Relaxed structures from a DFT study of an O vacancy near the interface of GeO2 on Ge(001)

They can include metastable forms and reference structures, such as a clean host or a free molecule. Learned potentials proposed many of the starting structures, and made any amorphous part.

A periodic cell (Ge248H12O125, charge +1, net moment 1 μB), relaxed in HSE06:
385
Lattice="11.3532 11.3532 0 -11.3532 11.3532 0 0.4811 -0.3806 28.5721" pbc="T T T"
H -7.009 9.338 0.108
H 4.136 9.357 0.067
O -6.261 16.032 0.102
O 5.012 16.183 0.128
O 5.897 11.838 0.427
O -5.542 11.898 0.559
O -2.777 8.237 0.806
O -8.203 14.143 0.838
O 3.176 14.166 0.84
O -2.735 19.547 0.78
H -0.175 5.428 1.032
H -0.188 16.803 1.072
Ge 1.986 7.395 1.318
Ge -1.597 9.473 1.33
Ge -4.135 12.699 1.306
Ge 7.225 12.678 1.271
Ge -1.581 20.801 1.325
Ge 1.999 12.98 1.442
Ge 2.092 18.808 1.357
Ge -1.157 4.359 1.519
Ge -7.455 9.195 1.547
Ge 3.797 9.157 1.524
Ge -9.384 12.975 1.478
Ge -7.065 15.327 1.511
Ge 4.284 15.373 1.519
Ge -1.149 15.719 1.56
Ge -3.914 18.442 1.569
Ge -3.898 7.112 1.654
Ge 8.607 11.171 2.65
Ge 2.947 5.602 2.737
Ge 0.169 8.377 2.684
Ge -2.749 11.187 2.667
Ge 0.191 14.083 2.747
Ge 0.207 19.735 2.676
Ge 0.168 2.735 2.756
Ge 5.727 8.336 2.804
Ge -8.297 11.175 2.765
Ge 3.029 11.163 2.76
Ge -5.441 14.101 2.843
Ge 5.908 14.089 2.803
Ge 2.963 16.977 2.779
Ge -5.594 8.352 2.89
Ge -2.618 5.574 3.014
Ge -2.651 16.936 3.001
Ge 7.174 9.838 4.147
Ge -1.276 12.609 4.088
Ge 10.068 12.599 4.089
Ge 1.548 4.177 4.189
Ge -9.838 9.869 4.175
Ge -4.155 9.86 4.194
Ge 1.495 9.86 4.174
Ge -6.856 12.595 4.196
Ge 4.492 12.588 4.174
Ge 1.553 15.531 4.193
Ge -4.099 4.13 4.292
Ge 4.4 6.896 4.252
Ge -1.156 7.018 4.279
Ge -4.106 15.505 4.314
Ge 4.413 18.253 4.296
Ge -1.161 18.377 4.251
Ge -8.335 14.075 5.547
Ge 3.024 14.071 5.541
Ge -2.644 2.674 5.601
Ge -8.39 8.41 5.594
Ge -2.678 8.445 5.586
Ge 2.962 8.405 5.576
Ge 0.097 11.25 5.61
Ge -2.64 14.037 5.599
Ge -2.686 19.8 5.562
Ge 0.105 22.603 5.607
Ge 0.204 5.568 5.687
Ge -5.494 11.24 5.689
Ge 5.857 11.228 5.663
Ge -5.546 16.894 5.706
Ge 0.189 16.922 5.675
Ge 5.826 16.874 5.709
Ge -1.25 4.125 7.032
Ge -4.083 7.009 7.014
Ge -6.955 9.809 7.032
Ge 4.396 9.806 7.019
Ge 10.05 9.84 7.043
Ge -9.789 12.684 6.975
Ge 1.566 12.681 6.969
Ge -1.254 15.484 7.034
Ge -4.089 18.372 7.008
Ge 1.607 6.996 7.074
Ge -1.296 9.841 7.056
Ge 7.286 12.648 7.057
Ge -4.061 12.663 7.064
Ge 4.396 15.449 7.067
Ge -6.964 15.46 7.069
Ge 1.595 18.346 7.069
Ge -2.679 5.577 8.416
Ge 0.142 8.409 8.45
Ge -8.38 11.261 8.403
Ge 2.973 11.257 8.398
Ge 0.179 14.079 8.448
Ge -2.687 16.934 8.413
Ge 0.133 19.759 8.446
Ge 0.177 2.726 8.455
Ge 3.005 5.562 8.494
Ge -5.512 8.404 8.45
Ge 5.838 8.41 8.45
Ge 8.673 11.247 8.507
Ge -2.678 11.252 8.508
Ge -5.507 14.07 8.463
Ge 5.844 14.057 8.464
Ge 3.003 16.91 8.483
Ge -4.098 4.177 9.835
Ge -9.779 9.837 9.826
Ge 1.58 9.837 9.831
Ge -6.961 12.656 9.844
Ge 4.383 12.653 9.846
Ge -4.101 15.538 9.841
Ge -1.237 1.32 9.895
Ge 1.574 4.14 9.902
Ge -6.914 6.984 9.881
Ge -1.28 6.983 9.862
Ge 4.442 6.989 9.89
Ge -4.12 9.829 9.898
Ge 7.229 9.83 9.903
Ge -1.233 12.675 9.892
Ge 1.573 15.492 9.896
Ge -1.286 18.333 9.863
Ge -2.662 14.151 11.25
Ge 0.191 -0.126 11.284
Ge 3.021 2.72 11.309
Ge -2.666 2.796 11.254
Ge -5.512 5.55 11.297
Ge 0.137 5.575 11.286
Ge 5.841 5.553 11.308
Ge -8.343 8.445 11.254
Ge -2.692 8.4 11.302
Ge 3.007 8.446 11.266
Ge 8.656 8.394 11.305
Ge -5.58 11.247 11.286
Ge 0.192 11.228 11.283
Ge 5.764 11.248 11.289
Ge 3.009 14.074 11.313
Ge 0.139 16.924 11.286
Ge 1.583 7.013 12.64
Ge -4.159 12.759 12.58
Ge 7.178 12.765 12.58
Ge 1.591 18.369 12.632
Ge 1.632 1.258 12.715
Ge -1.26 4.174 12.741
Ge 4.422 4.151 12.749
Ge -4.124 6.978 12.718
Ge 7.224 6.98 12.733
Ge -1.228 9.814 12.689
Ge 10.123 9.809 12.685
Ge 1.615 12.615 12.724
Ge -1.262 15.525 12.743
Ge 4.416 15.511 12.74
Ge -6.979 9.843 12.76
Ge 4.364 9.853 12.771
Ge -2.727 11.338 13.891
Ge 8.613 11.333 13.872
Ge 0.228 2.704 14.066
Ge 2.961 5.612 14.094
Ge -5.576 8.378 14.139
Ge 0.22 8.386 14.126
Ge 5.764 8.386 14.147
Ge 0.204 14.051 14.086
Ge 2.972 16.979 14.092
Ge 0.231 19.74 14.119
Ge -2.691 5.613 14.158
Ge -5.504 14.074 14.166
Ge 5.827 14.084 14.166
Ge -2.688 16.962 14.165
Ge -8.356 11.246 14.278
Ge 2.978 11.256 14.288
Ge -4.052 9.879 15.298
Ge 7.278 9.9 15.302
Ge 10.064 12.628 15.33
Ge -1.306 12.63 15.389
Ge 1.614 4.135 15.498
Ge 1.599 15.511 15.476
Ge -1.193 18.344 15.55
Ge -4.112 4.187 15.565
Ge -1.196 6.98 15.559
Ge 4.257 7.045 15.621
Ge -4.101 15.533 15.579
Ge 4.287 18.397 15.631
Ge 1.529 9.791 15.71
Ge -6.836 12.616 15.674
Ge 4.475 12.653 15.685
Ge 1.554 21.135 15.705
Ge 9.155 8.993 16.524
Ge -2.208 8.965 16.565
Ge -2.405 2.9 16.74
Ge -0.478 10.789 16.726
Ge 10.896 10.803 16.68
Ge -2.416 14.263 16.821
Ge 3.33 3.054 16.921
Ge -0.022 5.281 16.889
Ge 5.631 5.485 16.885
Ge -5.318 11.122 16.921
Ge 5.998 11.163 16.907
Ge 3.284 14.456 16.939
Ge -0.022 16.65 16.885
Ge 5.642 16.828 16.921
O -1.266 4.102 17.311
Ge 2.916 8.42 17.266
O -1.274 15.49 17.327
Ge 2.949 19.767 17.273
O 4.503 4.259 17.503
O 4.481 15.629 17.528
H -4.42 11.974 17.82
H 6.891 11.996 17.823
O 8.414 8.876 18.142
H 0.565 5.659 18.231
O 6.361 6.436 18.206
O -2.981 8.835 18.166
H 0.591 17.005 18.219
O -4.963 6.345 18.277
O 10.874 11.53 18.315
O 8.461 13.472 18.256
O 2.546 2.523 18.418
Ge -6.641 9.705 18.419
Ge 4.655 9.755 18.372
O -0.5 11.523 18.353
O -2.863 13.573 18.395
O 2.427 14.04 18.436
O 2.094 18.755 18.54
O 2.054 7.483 18.576
O 3.849 11.077 19.246
O -0.711 7.557 19.329
O -7.321 11.098 19.279
O -0.694 18.861 19.308
O 5.477 8.769 19.604
O 6.801 15.176 19.62
O -4.513 15.364 19.639
Ge -2.145 19.809 19.621
O 1.143 21.049 19.617
Ge 6.356 7.272 19.734
Ge -2.189 8.456 19.665
O -5.904 8.65 19.653
Ge 0.953 19.324 19.743
Ge -4.988 7.175 19.814
Ge 0.92 8.025 19.801
O 1.077 9.758 19.786
Ge 8.288 14.255 19.787
Ge -0.292 10.835 19.929
Ge 11.16 10.794 19.852
Ge -3.024 14.453 19.881
Ge 2.689 3.028 20.075
Ge 2.614 14.486 20.105
O -1.663 3.846 20.165
O -1.611 15.401 20.248
O 3.926 4.236 20.277
O 7.953 7.573 20.422
O 3.973 15.529 20.389
O -3.393 7.517 20.475
O -1.682 9.915 20.488
O 9.777 9.887 20.462
O 1.202 3.787 20.554
O 1.216 15.367 20.66
Ge 5.636 15.685 20.826
Ge -5.785 15.832 20.758
O 0.349 0.681 20.915
Ge -7.286 11.64 20.919
Ge 3.843 11.656 20.869
O 5.686 6.212 20.983
O 0.108 12.139 20.98
O 2.808 13.026 21.024
O 8.049 13.052 21.03
O -5.552 6.055 21.066
O -8.342 13.007 21.09
O -3.238 13.372 21.23
Ge -0.36 3.826 21.31
O 5.501 11.965 21.325
O -5.66 12.113 21.341
Ge -0.344 15.355 21.439
O 1.193 18.896 21.422
O 1.182 7.514 21.453
O -7.791 10.31 21.908
O 3.192 10.443 21.942
Ge 6.636 13.055 22.05
O -0.528 5.338 22.111
Ge -4.722 13.335 22.147
O 6.043 14.698 22.234
O -5.434 14.936 22.214
O -0.56 16.824 22.346
O -0.62 2.622 22.544
O 5.332 8.579 22.472
Ge 0.118 1.054 22.593
O -5.692 8.416 22.565
Ge 0.317 6.698 22.741
Ge -0.058 12.481 22.68
O -0.52 14.159 22.685
Ge 0.314 18.239 22.783
Ge 4.086 9.61 23.143
Ge -6.896 9.548 23.184
O 10.422 11.163 23.198
O 7.552 7.037 23.293
O -1.249 11.405 23.296
O -1.033 19.27 23.382
O -1.026 7.524 23.535
O 1.498 1.034 23.641
Ge 5.854 7.359 23.599
O 7.219 12.367 23.552
O 3.631 13.997 23.617
O -3.744 6.354 23.709
Ge -5.316 7.146 23.732
O 1.354 12.31 23.693
O 3.505 2.973 23.778
O -4.337 12.942 23.782
O 1.571 6.266 23.886
O 4.521 6.262 23.915
H 4.063 14.79 23.947
O 4.538 17.541 23.902
O 1.516 17.885 23.997
O -8.124 8.724 24.105
O 3.001 8.685 24.127
O 4.992 10.765 24.107
O -6.25 10.855 24.135
Ge -2.586 19.35 24.137
O 8.215 9.872 24.161
H 4.043 3.605 24.261
Ge 6.662 10.981 24.436
Ge 2.166 2.297 24.648
Ge -2.198 6.692 24.566
Ge 3.011 6.986 24.553
O -3.384 10.408 24.647
Ge 2.292 13.473 24.594
Ge 3.117 18.4 24.558
Ge 9.691 10.919 24.734
Ge -4.74 11.503 24.667
O 0.935 3.509 24.852
Ge -1.776 11.09 24.935
O -1.35 5.249 25.087
O -5.376 8.192 25.145
O 5.98 8.317 25.11
O 1.391 14.871 25.063
H 9.253 12.135 25.506
O -0.799 9.805 25.572
O -0.904 21.001 25.621
H -1.792 12.324 25.811
O -2.769 18.967 25.825
Ge -0.157 4.298 25.945
O -2.673 7.64 25.964
O 2.959 12.663 25.976
O 6.888 11.368 26.106
O -8.594 12.926 26.115
Ge 0.2 15.607 26.114
O 2.994 6.729 26.272
O -4.934 12.046 26.312
O 3.118 18.157 26.282
O -9.728 10.27 26.426
Ge 6.951 7.805 26.48
Ge -4.309 7.996 26.492
O 1.778 10.028 26.574
O -1.017 2.997 26.747
Ge 0.183 9.415 26.932
O -0.764 14.301 26.87
Ge 0.214 20.753 26.948
O 6.376 6.287 27.031
O 0.38 7.69 26.984
Ge 2.768 11.356 27.076
Ge -8.707 11.508 27.102
O 0.539 19.057 27.052
O 0.828 5.071 27.173
O -4.964 6.588 27.267
O 4.358 10.658 27.257
O -7.166 10.753 27.416
O 1.146 16.396 27.404
Ge 1.673 6.596 27.457
O -4.49 9.44 27.45
Ge 6.068 10.677 27.495
Ge -5.43 10.928 27.543
Ge 1.877 17.994 27.526
O -3.124 15.626 27.616
O -3.245 4.337 27.673
O 6.785 9.074 27.652
Ge -1.989 3.225 28.198
Ge -1.888 14.525 28.22
Ge -4.361 16.636 28.349
Ge -4.409 5.412 28.437
O -0.536 9.92 28.443
O -0.549 21.259 28.427
O 1.932 11.89 28.503
O 8.636 13.006 28.519
O -9.556 11.916 28.564
O -2.677 12.979 28.555

A periodic cell (Ge248H12O125), relaxed in HSE06:
385
Lattice="11.3532 11.3532 0 -11.3532 11.3532 0 0.4811 -0.3806 28.5721" pbc="T T T"
H -7.038 9.308 0.054
H 4.307 9.372 0.055
O 5.009 16.206 0.141
O -6.397 16.227 0.163
O -5.561 11.916 0.557
O 5.789 11.918 0.551
O -2.765 8.248 0.805
O 3.155 14.194 0.845
O -2.779 19.606 0.82
O -8.206 14.191 0.865
H -0.191 5.439 1.033
H -0.199 16.802 0.999
Ge 2.029 7.438 1.293
Ge -1.578 9.484 1.323
Ge -4.164 12.737 1.292
Ge 7.19 12.71 1.31
Ge 2.008 18.77 1.285
Ge -1.582 20.83 1.348
Ge -1.17 4.376 1.536
Ge -7.507 9.164 1.486
Ge 3.857 9.194 1.491
Ge -9.394 13.007 1.455
Ge 1.97 13.015 1.454
Ge 4.273 15.392 1.526
Ge -1.179 15.732 1.487
Ge -7.102 15.395 1.551
Ge -3.892 7.125 1.654
Ge -3.901 18.489 1.687
Ge -2.755 11.212 2.635
Ge 0.195 8.394 2.672
Ge -8.312 11.172 2.714
Ge 3.045 11.187 2.728
Ge 8.595 11.2 2.661
Ge 0.157 14.116 2.736
Ge 0.191 19.732 2.682
Ge 0.164 2.753 2.761
Ge 2.919 5.653 2.777
Ge -5.455 14.137 2.834
Ge 5.902 14.134 2.833
Ge 2.93 16.995 2.759
Ge -5.622 8.364 2.85
Ge 5.727 8.383 2.869
Ge -2.616 5.6 3.031
Ge -2.61 16.943 3.02
Ge -1.29 12.625 4.078
Ge 10.063 12.618 4.093
Ge 1.53 4.199 4.203
Ge -9.838 9.874 4.156
Ge -4.172 9.877 4.157
Ge 1.514 9.883 4.158
Ge 7.18 9.877 4.184
Ge -6.872 12.603 4.162
Ge 4.486 12.61 4.172
Ge 1.53 15.552 4.186
Ge -4.1 4.165 4.312
Ge 4.391 6.926 4.282
Ge -1.141 7.043 4.275
Ge -4.1 15.519 4.309
Ge 4.395 18.27 4.273
Ge -1.143 18.383 4.28
Ge -8.341 14.081 5.534
Ge 3.007 14.084 5.532
Ge -2.647 2.692 5.607
Ge -8.394 8.423 5.587
Ge 2.954 8.43 5.593
Ge -2.686 8.465 5.563
Ge 0.099 11.264 5.591
Ge -2.647 14.044 5.602
Ge -2.685 19.808 5.571
Ge 0.103 22.608 5.595
Ge 0.191 5.584 5.702
Ge -5.503 11.254 5.665
Ge 5.849 11.261 5.679
Ge -5.543 16.904 5.706
Ge 0.198 16.931 5.7
Ge 5.808 16.901 5.707
Ge -1.257 4.136 7.041
Ge -4.087 7.027 7.005
Ge -6.954 9.819 7.021
Ge 4.396 9.823 7.028
Ge 10.058 9.845 7.043
Ge -1.298 9.852 7.04
Ge -9.79 12.686 6.966
Ge 1.561 12.689 6.966
Ge -1.254 15.485 7.038
Ge -4.087 18.377 7.012
Ge 1.603 7.007 7.081
Ge -4.069 12.664 7.057
Ge 7.285 12.669 7.066
Ge -6.962 15.459 7.059
Ge 4.387 15.46 7.06
Ge 1.606 18.358 7.079
Ge 0.178 2.727 8.448
Ge -2.691 5.585 8.415
Ge -5.513 8.414 8.446
Ge 0.133 8.416 8.448
Ge 5.84 8.415 8.448
Ge -8.381 11.262 8.398
Ge 2.969 11.266 8.401
Ge -2.687 16.934 8.416
Ge 0.137 19.765 8.45
Ge 3.006 5.562 8.488
Ge -2.681 11.254 8.502
Ge 8.675 11.252 8.502
Ge -5.511 14.069 8.462
Ge 0.178 14.08 8.45
Ge 5.839 14.072 8.465
Ge 3.006 16.915 8.49
Ge -4.101 4.182 9.84
Ge -9.772 9.835 9.829
Ge 1.578 9.837 9.829
Ge -6.965 12.654 9.844
Ge 4.387 12.656 9.845
Ge -4.098 15.531 9.84
Ge -1.231 1.318 9.889
Ge 1.575 4.138 9.896
Ge -6.907 6.986 9.883
Ge -1.285 6.982 9.861
Ge 4.446 6.986 9.882
Ge -4.118 9.828 9.898
Ge 7.236 9.829 9.899
Ge -1.231 12.67 9.89
Ge 1.576 15.491 9.898
Ge -1.283 18.333 9.863
Ge -2.661 2.79 11.248
Ge -2.658 14.141 11.25
Ge 0.193 -0.13 11.282
Ge 3.014 2.714 11.31
Ge 5.843 5.549 11.3
Ge -5.511 5.551 11.305
Ge 0.136 5.568 11.282
Ge -8.342 8.436 11.26
Ge -2.694 8.393 11.306
Ge 3.01 8.438 11.257
Ge 8.661 8.394 11.304
Ge -5.582 11.241 11.284
Ge 0.192 11.223 11.285
Ge 5.771 11.243 11.284
Ge 3.014 14.068 11.312
Ge 0.137 16.92 11.285
Ge 1.589 7.004 12.632
Ge -4.152 12.742 12.575
Ge 7.199 12.745 12.576
Ge 1.589 18.354 12.636
Ge 1.625 1.249 12.721
Ge 4.422 4.146 12.736
Ge -1.257 4.161 12.74
Ge -4.122 6.972 12.729
Ge 7.232 6.971 12.724
Ge -1.221 9.8 12.689
Ge 10.133 9.802 12.688
Ge 1.626 12.603 12.721
Ge -1.255 15.513 12.743
Ge 4.422 15.499 12.741
Ge -6.978 9.836 12.764
Ge 4.374 9.838 12.762
Ge -2.728 11.313 13.89
Ge 8.626 11.318 13.889
Ge 0.215 2.685 14.081
Ge 2.963 5.601 14.086
Ge -5.58 8.369 14.148
Ge 0.236 8.376 14.125
Ge 5.775 8.37 14.141
Ge 0.218 14.037 14.083
Ge -5.503 14.065 14.142
Ge 5.848 14.064 14.149
Ge 2.962 16.951 14.093
Ge 0.234 19.729 14.126
Ge -2.684 5.598 14.16
Ge -2.684 16.952 14.157
Ge -8.365 11.232 14.28
Ge 2.989 11.234 14.282
Ge -4.052 9.864 15.315
Ge 7.301 9.866 15.307
Ge -1.289 12.603 15.367
Ge 10.061 12.607 15.373
Ge 1.616 4.122 15.489
Ge -1.182 6.966 15.549
Ge 1.619 15.47 15.499
Ge -4.101 4.16 15.562
Ge 4.27 7.025 15.611
Ge -6.839 12.617 15.648
Ge -4.101 15.514 15.556
Ge -1.185 18.32 15.55
Ge 4.267 18.375 15.618
Ge 1.551 9.769 15.722
Ge 4.513 12.617 15.656
Ge 1.55 21.12 15.722
Ge -2.191 8.947 16.562
Ge 9.159 8.949 16.558
Ge -0.464 10.771 16.724
Ge 10.888 10.769 16.719
Ge -2.411 2.886 16.787
Ge -2.409 14.237 16.772
Ge 3.328 3.038 16.911
Ge -0.012 5.269 16.884
Ge 5.637 5.457 16.872
Ge -5.336 11.131 16.904
Ge 6.022 11.129 16.904
Ge 3.325 14.384 16.933
Ge -0.014 16.622 16.883
Ge 5.634 16.805 16.878
O -1.265 4.104 17.308
Ge 2.949 8.388 17.277
O -1.265 15.453 17.3
Ge 2.942 19.738 17.284
O 4.487 4.254 17.498
O 4.488 15.6 17.512
H -4.445 11.978 17.812
H 6.918 11.977 17.807
H 0.589 5.633 18.221
O -4.959 6.411 18.167
O 6.396 6.415 18.162
O -2.92 8.783 18.175
O 8.425 8.805 18.173
H 0.582 16.986 18.223
O -2.88 13.51 18.317
O 8.468 13.523 18.336
O 2.547 2.446 18.383
Ge -6.655 9.711 18.388
Ge 4.705 9.71 18.389
O -0.507 11.483 18.359
O 10.844 11.476 18.355
O 2.544 13.794 18.406
O 2.099 7.402 18.557
O 2.095 18.755 18.571
O -7.394 11.052 19.272
O 3.973 11.054 19.272
O -0.674 18.819 19.339
O -0.662 7.455 19.358
O -4.605 15.244 19.542
O -5.825 8.72 19.604
O 5.529 8.716 19.61
O 6.754 15.26 19.573
Ge -4.984 7.2 19.727
Ge 6.373 7.197 19.727
Ge -2.138 8.364 19.67
O 1.121 9.679 19.67
Ge -2.146 19.732 19.664
O 1.119 21.033 19.688
Ge 0.977 7.949 19.795
Ge -3.1 14.37 19.807
Ge 8.26 14.384 19.829
Ge 0.96 19.304 19.797
Ge -0.241 10.747 19.907
Ge 11.111 10.754 19.909
Ge 2.625 2.939 20.051
Ge 2.626 14.27 20.081
O -1.705 4.003 20.206
O -1.721 15.363 20.181
O 3.856 4.146 20.268
O 3.847 15.492 20.28
O 1.126 3.712 20.449
O -3.389 7.442 20.437
O 7.97 7.442 20.432
O -1.614 9.817 20.494
O 9.739 9.823 20.499
O 1.121 15.035 20.485
Ge -5.841 15.744 20.69
Ge 5.501 15.755 20.707
O -5.725 6.127 20.903
O 5.645 6.112 20.897
Ge 4.021 11.541 20.931
Ge -7.363 11.558 20.925
O 0.238 0.666 20.964
O 0.238 11.991 20.988
O -8.433 12.916 21.071
O 2.934 12.888 21.094
O -3.32 13.247 21.119
O 8.051 13.277 21.155
Ge -0.371 3.857 21.317
O -5.739 12.024 21.35
O 5.64 12.042 21.335
Ge -0.401 15.194 21.305
O 1.27 7.527 21.46
O 1.212 18.87 21.469
O -7.83 10.213 21.918
O 3.616 10.16 21.901
Ge -4.767 13.255 22.093
Ge 6.587 13.277 22.104
O -5.455 14.861 22.146
O -0.392 5.359 22.153
O 5.869 14.87 22.165
O -0.419 16.665 22.203
O -0.761 14.002 22.512
Ge -0.004 1.054 22.644
O -0.639 2.67 22.557
O 5.784 8.314 22.611
O -5.655 8.395 22.587
Ge -0.1 12.401 22.645
Ge 0.484 6.694 22.792
Ge 0.47 18.013 22.806
Ge 4.539 9.431 23.186
Ge -6.906 9.483 23.197
O -1.218 11.242 23.249
O 10.259 11.231 23.267
O 3.445 2.956 23.649
O -0.845 7.521 23.627
O 1.412 1.033 23.659
O -3.606 6.434 23.692
O 1.273 12.431 23.713
O -4.356 12.885 23.728
O 6.984 12.918 23.741
O 3.268 14.387 23.673
Ge 6.23 7.094 23.822
Ge -5.197 7.171 23.774
O -3.556 17.634 23.821
O 1.801 17.571 23.844
O -0.826 18.74 23.769
O 1.79 6.249 23.866
O 4.762 6.096 24.028
O 4.729 17.485 23.993
H 3.982 3.634 24.069
O -8.076 8.604 24.143
O 3.345 8.583 24.132
O -6.291 10.815 24.14
O 5.119 10.781 24.125
H 3.848 15.018 24.108
O 7.989 10.408 24.546
Ge 2.158 2.294 24.604
Ge -2.082 6.718 24.605
Ge 3.266 6.899 24.565
O -3.408 10.381 24.617
Ge -4.77 11.467 24.641
Ge 6.619 11.473 24.629
Ge 1.971 13.743 24.632
Ge 3.237 18.266 24.567
O 0.759 14.986 24.828
Ge -2 17.836 24.773
O 0.98 3.538 24.903
Ge -1.799 11.059 24.889
Ge 9.586 11.079 24.875
O -1.31 5.241 25.132
O -5.281 8.23 25.171
O 6.172 8.206 25.173
O -0.917 9.772 25.638
H 9.58 12.387 25.641
O 10.362 9.774 25.706
H -1.797 12.353 25.68
Ge -0.337 15.877 25.866
Ge -0.111 4.311 25.998
O -2.605 7.612 26.026
O -8.498 12.941 26.039
O 2.675 13.034 26.072
O -2.571 18.81 26.15
O 3.12 6.656 26.29
O -4.932 12.026 26.287
O 6.477 12.03 26.276
O 3.087 18.002 26.289
O -9.724 10.345 26.4
O 1.671 10.317 26.415
Ge -4.236 8.012 26.532
Ge 7.158 7.993 26.575
O -1.163 14.531 26.669
O -0.965 3.018 26.817
O 0.561 7.787 26.901
Ge 0.218 9.486 26.898
O 0.547 19.165 26.899
Ge 0.194 20.857 26.921
Ge -8.684 11.56 27.066
Ge 2.648 11.599 27.051
O 0.729 16.532 27.135
O 0.846 5.137 27.212
O -4.939 6.614 27.289
Ge 1.771 6.628 27.426
O 6.337 6.685 27.377
O -7.165 10.772 27.43
O 4.203 10.856 27.369
Ge 1.721 17.968 27.412
O -4.454 9.456 27.489
O 6.933 9.479 27.471
Ge -5.426 10.931 27.539
Ge 5.945 10.947 27.522
O -3.248 4.334 27.678
O -3.317 15.768 27.679
Ge -1.998 3.227 28.225
Ge -2.059 14.643 28.174
Ge -4.401 5.416 28.443
O -0.464 9.912 28.453
O -9.547 12.023 28.507
O 1.807 11.997 28.526
O -2.776 13.066 28.518
Ge -4.467 16.812 28.493
O -0.441 21.27 28.498
O 8.621 13.011 28.556
